Relaxed structures from a DFT study of CF3C(O)2CHCO adsorbed on Cu(111)

They can include metastable forms and reference structures, such as a clean host or a free molecule. Learned potentials proposed many of the starting structures, and made any amorphous part.

A slab (C4Cu100F3HO3), relaxed in rev-vdW-DF2 with the first 50 atoms held:
111
Lattice="12.7551 0 0 -6.3776 11.0463 0 0 0 25" pbc="T T F"
Cu 1.275 0.736 6
Cu 3.826 0.736 6
Cu 6.378 0.736 6
Cu 8.929 0.736 6
Cu 11.48 0.736 6
Cu 0 2.946 6
Cu 2.551 2.946 6
Cu 5.102 2.946 6
Cu 7.653 2.946 6
Cu 10.204 2.946 6
Cu -1.276 5.155 6
Cu 1.275 5.155 6
Cu 3.826 5.155 6
Cu 6.378 5.155 6
Cu 8.929 5.155 6
Cu -2.551 7.364 6
Cu 0 7.364 6
Cu 2.551 7.364 6
Cu 5.102 7.364 6
Cu 7.653 7.364 6
Cu -3.827 9.573 6
Cu -1.276 9.573 6
Cu 1.275 9.573 6
Cu 3.826 9.573 6
Cu 6.378 9.573 6
Cu 0 0 8.083
Cu 2.551 0 8.083
Cu 5.102 0 8.083
Cu 7.653 0 8.083
Cu 10.204 0 8.083
Cu -1.276 2.209 8.083
Cu 1.276 2.209 8.083
Cu 3.826 2.209 8.083
Cu 6.378 2.209 8.083
Cu 8.929 2.209 8.083
Cu -2.551 4.418 8.083
Cu 0 4.418 8.083
Cu 2.551 4.418 8.083
Cu 5.102 4.418 8.083
Cu 7.653 4.418 8.083
Cu -3.827 6.628 8.083
Cu -1.276 6.628 8.083
Cu 1.275 6.628 8.083
Cu 3.826 6.628 8.083
Cu 6.378 6.628 8.083
Cu -5.102 8.837 8.083
Cu -2.551 8.837 8.083
Cu 0 8.837 8.083
Cu 2.551 8.837 8.083
Cu 5.102 8.837 8.083
Cu 0.005 1.486 10.145
Cu 2.549 1.481 10.14
Cu 10.211 1.482 10.134
Cu -1.272 3.688 10.142
Cu 1.273 3.694 10.146
Cu 6.371 3.675 10.15
Cu 8.921 3.674 10.144
Cu -2.558 5.884 10.144
Cu 7.643 5.886 10.149
Cu -3.837 8.104 10.142
Cu 6.369 8.103 10.148
Cu -5.109 10.322 10.138
Cu 2.561 10.316 10.119
Cu 5.109 10.322 10.136
Cu 5.123 1.45 10.191
Cu 7.627 1.452 10.188
Cu 3.826 3.679 10.15
Cu -0.004 5.923 10.193
Cu 2.546 5.899 10.163
Cu 5.098 5.889 10.151
Cu -1.278 8.094 10.159
Cu 1.263 8.097 10.168
Cu 3.811 8.103 10.162
Cu -2.543 10.305 10.151
Cu 0.007 10.307 10.196
Cu 1.444 9.608 12.14
Cu 1.264 0.751 12.214
Cu 3.78 0.756 12.195
Cu 8.977 0.779 12.17
Cu 11.498 0.758 12.206
Cu 5.092 2.946 12.217
Cu 7.639 2.946 12.205
Cu -0.004 2.958 12.211
Cu 2.538 2.955 12.213
Cu 10.204 2.957 12.206
Cu -1.301 5.141 12.207
Cu 3.82 5.148 12.221
Cu 6.361 5.145 12.214
Cu 8.901 5.132 12.212
Cu 1.265 5.156 12.22
Cu -2.643 7.316 12.175
Cu 2.563 7.339 12.247
Cu 5.101 7.354 12.215
Cu 7.617 7.353 12.212
Cu -3.887 9.575 12.192
Cu -1.396 9.58 12.189
Cu 3.917 9.589 12.186
Cu 6.385 9.58 12.212
Cu -0.041 7.343 12.312
Cu 6.356 0.705 12.401
O -0.695 8.636 13.767
O 1.545 9.186 14.023
C 0.282 9.335 14.491
C -0.136 10.877 14.52
H 5.211 0.038 14.833
C 7.163 0.662 15.047
O 8.005 1.357 15.431
F 0.495 7.469 15.984
C 0.216 8.786 15.954
F -1.013 8.966 16.498
F 1.109 9.421 16.754

A slab (C4Cu100F3HO3), relaxed in rev-vdW-DF2 with the first 50 atoms held:
111
Lattice="12.7551 0 0 -6.3776 11.0463 0 0 0 25" pbc="T T F"
Cu 1.275 0.736 6
Cu 3.826 0.736 6
Cu 6.378 0.736 6
Cu 8.929 0.736 6
Cu 11.48 0.736 6
Cu 0 2.946 6
Cu 2.551 2.946 6
Cu 5.102 2.946 6
Cu 7.653 2.946 6
Cu 10.204 2.946 6
Cu -1.276 5.155 6
Cu 1.275 5.155 6
Cu 3.826 5.155 6
Cu 6.378 5.155 6
Cu 8.929 5.155 6
Cu -2.551 7.364 6
Cu 0 7.364 6
Cu 2.551 7.364 6
Cu 5.102 7.364 6
Cu 7.653 7.364 6
Cu -3.827 9.573 6
Cu -1.276 9.573 6
Cu 1.275 9.573 6
Cu 3.826 9.573 6
Cu 6.378 9.573 6
Cu 0 0 8.083
Cu 2.551 0 8.083
Cu 5.102 0 8.083
Cu 7.653 0 8.083
Cu 10.204 0 8.083
Cu -1.276 2.209 8.083
Cu 1.276 2.209 8.083
Cu 3.826 2.209 8.083
Cu 6.378 2.209 8.083
Cu 8.929 2.209 8.083
Cu -2.551 4.418 8.083
Cu 0 4.418 8.083
Cu 2.551 4.418 8.083
Cu 5.102 4.418 8.083
Cu 7.653 4.418 8.083
Cu -3.827 6.628 8.083
Cu -1.276 6.628 8.083
Cu 1.275 6.628 8.083
Cu 3.826 6.628 8.083
Cu 6.378 6.628 8.083
Cu -5.102 8.837 8.083
Cu -2.551 8.837 8.083
Cu 0 8.837 8.083
Cu 2.551 8.837 8.083
Cu 5.102 8.837 8.083
Cu 2.561 1.475 10.127
Cu 5.108 1.484 10.139
Cu 7.641 1.484 10.14
Cu 3.832 3.69 10.137
Cu 6.379 3.696 10.145
Cu 8.925 3.689 10.143
Cu -0.005 5.884 10.149
Cu 2.545 5.883 10.144
Cu 5.106 5.899 10.142
Cu 7.65 5.903 10.147
Cu 1.266 8.094 10.149
Cu 3.822 8.092 10.143
Cu 2.539 10.31 10.143
Cu -0.012 1.466 10.174
Cu 10.202 1.468 10.154
Cu -1.257 3.659 10.194
Cu 1.258 3.658 10.181
Cu -2.552 5.886 10.151
Cu -3.829 8.102 10.151
Cu -1.281 8.097 10.153
Cu 6.376 8.136 10.192
Cu -5.11 10.314 10.174
Cu -2.557 10.308 10.152
Cu -0.009 10.31 10.151
Cu 5.098 10.303 10.164
Cu 1.401 0.756 12.149
Cu 3.886 0.737 12.187
Cu 6.369 0.738 12.215
Cu 8.85 0.733 12.194
Cu 11.326 0.734 12.198
Cu 2.62 2.992 12.181
Cu 5.119 2.961 12.209
Cu 7.634 2.96 12.213
Cu 10.148 2.965 12.206
Cu -1.284 5.145 12.218
Cu 1.264 5.148 12.206
Cu 3.831 5.17 12.208
Cu 6.373 5.17 12.212
Cu 8.912 5.168 12.213
Cu -0.015 7.349 12.213
Cu 2.523 7.339 12.211
Cu -2.556 7.353 12.219
Cu 5.083 7.357 12.206
Cu 7.646 7.373 12.218
Cu 3.735 9.52 12.177
Cu -3.808 9.556 12.22
Cu -1.28 9.559 12.219
Cu 1.237 9.558 12.214
Cu -0.038 2.922 12.346
Cu 6.363 9.568 12.32
O 0.723 1.647 13.798
O 5.682 10.828 13.781
C 0.133 0.613 14.542
F 10.966 1.978 15.096
C -5.159 10.826 15.212
C 2.432 0.286 15.345
O 3.507 0.732 15.417
C 11.989 1.269 15.642
H -5.409 9.88 15.69
F 11.446 0.331 16.448
F -0.055 2.12 16.412

A slab (C4Cu100F3HO3), relaxed in rev-vdW-DF2 with the first 50 atoms held:
111
Lattice="12.7551 0 0 -6.3776 11.0463 0 0 0 25" pbc="T T F"
Cu 1.275 0.736 6
Cu 3.826 0.736 6
Cu 6.378 0.736 6
Cu 8.929 0.736 6
Cu 11.48 0.736 6
Cu 0 2.946 6
Cu 2.551 2.946 6
Cu 5.102 2.946 6
Cu 7.653 2.946 6
Cu 10.204 2.946 6
Cu -1.276 5.155 6
Cu 1.275 5.155 6
Cu 3.826 5.155 6
Cu 6.378 5.155 6
Cu 8.929 5.155 6
Cu -2.551 7.364 6
Cu 0 7.364 6
Cu 2.551 7.364 6
Cu 5.102 7.364 6
Cu 7.653 7.364 6
Cu -3.827 9.573 6
Cu -1.276 9.573 6
Cu 1.275 9.573 6
Cu 3.826 9.573 6
Cu 6.378 9.573 6
Cu 0 0 8.083
Cu 2.551 0 8.083
Cu 5.102 0 8.083
Cu 7.653 0 8.083
Cu 10.204 0 8.083
Cu -1.276 2.209 8.083
Cu 1.276 2.209 8.083
Cu 3.826 2.209 8.083
Cu 6.378 2.209 8.083
Cu 8.929 2.209 8.083
Cu -2.551 4.418 8.083
Cu 0 4.418 8.083
Cu 2.551 4.418 8.083
Cu 5.102 4.418 8.083
Cu 7.653 4.418 8.083
Cu -3.827 6.628 8.083
Cu -1.276 6.628 8.083
Cu 1.275 6.628 8.083
Cu 3.826 6.628 8.083
Cu 6.378 6.628 8.083
Cu -5.102 8.837 8.083
Cu -2.551 8.837 8.083
Cu 0 8.837 8.083
Cu 2.551 8.837 8.083
Cu 5.102 8.837 8.083
Cu 2.537 1.474 10.148
Cu 5.09 1.476 10.144
Cu -1.269 3.693 10.124
Cu 1.284 3.685 10.136
Cu 3.833 3.684 10.144
Cu 0.013 5.895 10.137
Cu 2.563 5.889 10.145
Cu 5.108 5.886 10.148
Cu -1.279 8.096 10.148
Cu 1.28 8.089 10.136
Cu 3.83 8.099 10.14
Cu -0.006 10.303 10.143
Cu -0.034 1.472 10.183
Cu 7.643 1.477 10.165
Cu 10.188 1.47 10.175
Cu 6.409 3.664 10.194
Cu 8.928 3.675 10.172
Cu -2.555 5.891 10.15
Cu 7.65 5.893 10.151
Cu -3.833 8.103 10.152
Cu 6.371 8.108 10.15
Cu -5.111 10.313 10.15
Cu -2.562 10.308 10.15
Cu 2.544 10.312 10.156
Cu 5.091 10.341 10.194
Cu 8.842 0.61 12.199
Cu 1.258 0.737 12.211
Cu 3.787 0.732 12.215
Cu 6.283 0.693 12.177
Cu 5.087 2.94 12.21
Cu 0.073 2.99 12.18
Cu 2.564 2.951 12.211
Cu 10.289 3.06 12.151
Cu -1.245 5.217 12.182
Cu 1.296 5.171 12.208
Cu 3.836 5.151 12.215
Cu 6.379 5.152 12.219
Cu 8.92 5.189 12.213
Cu 2.551 7.349 12.207
Cu -2.567 7.377 12.213
Cu -0.005 7.365 12.209
Cu 5.101 7.351 12.211
Cu 7.639 7.375 12.216
Cu 1.23 9.514 12.19
Cu 3.814 9.523 12.204
Cu -3.851 9.576 12.216
Cu -1.31 9.555 12.213
Cu 6.361 9.579 12.221
Cu 11.427 0.719 12.349
Cu 7.649 2.949 12.326
O 8.396 1.722 13.782
O 10.72 2.018 13.796
C 9.531 2.022 14.542
F 3.378 10.72 15.093
C 9.353 3.377 15.215
C -2.359 4.178 15.345
O -1.438 4.891 15.416
C 9.654 0.914 15.64
H 8.41 3.63 15.697
F 8.57 0.91 16.449
F 10.747 1.104 16.41

A slab (C4Cu100F3HO3), relaxed in rev-vdW-DF2 with the first 50 atoms held:
111
Lattice="12.7551 0 0 -6.3776 11.0463 0 0 0 25" pbc="T T F"
Cu 1.275 0.736 6
Cu 3.826 0.736 6
Cu 6.378 0.736 6
Cu 8.929 0.736 6
Cu 11.48 0.736 6
Cu 0 2.946 6
Cu 2.551 2.946 6
Cu 5.102 2.946 6
Cu 7.653 2.946 6
Cu 10.204 2.946 6
Cu -1.276 5.155 6
Cu 1.275 5.155 6
Cu 3.826 5.155 6
Cu 6.378 5.155 6
Cu 8.929 5.155 6
Cu -2.551 7.364 6
Cu 0 7.364 6
Cu 2.551 7.364 6
Cu 5.102 7.364 6
Cu 7.653 7.364 6
Cu -3.827 9.573 6
Cu -1.276 9.573 6
Cu 1.275 9.573 6
Cu 3.826 9.573 6
Cu 6.378 9.573 6
Cu 0 0 8.083
Cu 2.551 0 8.083
Cu 5.102 0 8.083
Cu 7.653 0 8.083
Cu 10.204 0 8.083
Cu -1.276 2.209 8.083
Cu 1.276 2.209 8.083
Cu 3.826 2.209 8.083
Cu 6.378 2.209 8.083
Cu 8.929 2.209 8.083
Cu -2.551 4.418 8.083
Cu 0 4.418 8.083
Cu 2.551 4.418 8.083
Cu 5.102 4.418 8.083
Cu 7.653 4.418 8.083
Cu -3.827 6.628 8.083
Cu -1.276 6.628 8.083
Cu 1.275 6.628 8.083
Cu 3.826 6.628 8.083
Cu 6.378 6.628 8.083
Cu -5.102 8.837 8.083
Cu -2.551 8.837 8.083
Cu 0 8.837 8.083
Cu 2.551 8.837 8.083
Cu 5.102 8.837 8.083
Cu -0.006 1.464 10.144
Cu 2.555 1.481 10.142
Cu 5.099 1.485 10.149
Cu 10.2 1.465 10.149
Cu -1.284 3.676 10.149
Cu 1.271 3.674 10.143
Cu -0.012 5.892 10.143
Cu -3.819 8.112 10.138
Cu -1.286 8.112 10.14
Cu 6.392 8.104 10.123
Cu -5.096 10.317 10.139
Cu -2.548 10.323 10.145
Cu -0.003 10.317 10.143
Cu 7.653 1.468 10.151
Cu 3.826 3.717 10.19
Cu 6.375 3.684 10.154
Cu 8.924 3.679 10.153
Cu -2.559 5.892 10.151
Cu 2.546 5.887 10.163
Cu 5.097 5.896 10.169
Cu 7.649 5.89 10.15
Cu 1.276 8.095 10.159
Cu 3.815 8.093 10.175
Cu 2.569 10.287 10.193
Cu 5.086 10.285 10.182
Cu 5.238 7.382 12.14
Cu 6.362 0.749 12.214
Cu 8.921 0.728 12.217
Cu 11.469 0.73 12.206
Cu 1.281 0.752 12.208
Cu 3.822 0.751 12.212
Cu -0.027 2.921 12.212
Cu 2.532 2.94 12.206
Cu 7.65 2.936 12.219
Cu 10.19 2.931 12.213
Cu 5.096 2.955 12.221
Cu -1.312 5.14 12.214
Cu 1.185 5.102 12.176
Cu 6.404 5.144 12.22
Cu 8.928 5.141 12.22
Cu -2.558 7.366 12.216
Cu -0.076 7.36 12.196
Cu 2.401 7.358 12.213
Cu 7.716 7.364 12.189
Cu -3.808 9.587 12.21
Cu -1.294 9.587 12.213
Cu 1.221 9.591 12.209
Cu 6.448 9.619 12.185
Cu 3.811 5.156 12.299
Cu 3.785 9.551 12.341
O 3.174 6.414 13.788
O 4.575 8.291 13.78
C 4.02 7.251 14.531
F 2.154 8.665 15.141
C 5.148 6.441 15.163
C 4.988 5.15 15.402
O 4.846 4.005 15.571
H 6.023 6.954 15.562
C 3.148 7.897 15.659
F 2.568 6.955 16.433
F 3.898 8.69 16.456
